Relaxed crystal structures

KMnCl3 (Pnma), relaxed in r2SCAN+U:
{"group": "Pnma", "cell": {"a": 7.131, "b": 9.993, "c": 6.983}, "sites": [["K", "4c", 0.0553, 0.25, 0.4846], ["Mn", "4a", 0, 0, 0], ["Cl", "4c", 0.4923, 0.25, 0.5695], ["Cl", "8d", 0.2072, 0.5352, 0.7061]]}

Na2MnCl4 (Pbam), relaxed in r2SCAN+U:
{"group": "Pbam", "cell": {"a": 6.914, "b": 11.904, "c": 3.844}, "sites": [["Mn", "2a", 0, 0, 0], ["Na", "4h", 0.0856, 0.3193, 0.5], ["Cl", "4h", 0.2408, 0.0439, 0.5], ["Cl", "4g", 0.3779, 0.302, 0]]}

LiMnCl3 (R3c), relaxed in r2SCAN+U:
{"group": "R3c", "cell": {"a": 6.366, "c": 17.501}, "sites": [["Mn", "6a", 0, 0, 0], ["Li", "6a", 0, 0, 0.3056], ["Cl", "18b", 0.02, 0.3512, 0.0718]]}

MgMnCl4 (Fdd2), relaxed in r2SCAN+U:
{"group": "Fdd2", "cell": {"a": 11.673, "b": 12.217, "c": 7.476}, "sites": [["Mn", "8a", 0, 0, 0], ["Mg", "8a", 0, 0, 0.4995], ["Cl", "16b", 0.1372, 0.1655, 0.9961], ["Cl", "16b", 0.1375, 0.1643, 0.5029]]}

LiMnCl3 (P6322), relaxed in r2SCAN+U:
{"group": "P6_322", "cell": {"a": 6.265, "c": 5.863}, "sites": [["Mn", "2c", "1/3", "2/3", 0.25], ["Li", "2b", 0, 0, 0.25], ["Cl", "6g", 0.3276, 0, 0]]}

LiMnCl4 (Fdd2), relaxed in r2SCAN+U:
{"group": "Fdd2", "cell": {"a": 11.626, "b": 12.776, "c": 7.002}, "sites": [["Mn", "8a", 0, 0, 0], ["Li", "8a", 0, 0, 0.4827], ["Cl", "16b", 0.1432, 0.1738, 0.0079], ["Cl", "16b", 0.1371, 0.1758, 0.4779]]}

LiMnVCl6 (Pnn2), relaxed in r2SCAN+U:
{"group": "Pnn2", "cell": {"a": 5.746, "b": 6.011, "c": 11.079}, "sites": [["Li", "2a", 0, 0, 0], ["Mn", "2a", 0, 0, 0.3339], ["V", "2a", 0, 0, 0.6692], ["Cl", "4c", 0.2797, 0.3333, 0.0092], ["Cl", "4c", 0.2775, 0.333, 0.3287], ["Cl", "4c", 0.2601, 0.3151, 0.6687]]}

MnAlCl5 (C2/c), relaxed in r2SCAN+U:
{"group": "C2/c", "cell": {"a": 8.365, "b": 11.068, "c": 8.925, "beta": 113.11}, "sites": [["Mn", "4b", 0, 0.5, 0], ["Al", "4e", 0, 0.1875, 0.25], ["Cl", "4e", 0, 0.585, 0.25], ["Cl", "8f", 0.1773, 0.0746, 0.4396], ["Cl", "8f", 0.1397, 0.2962, 0.1421]]}
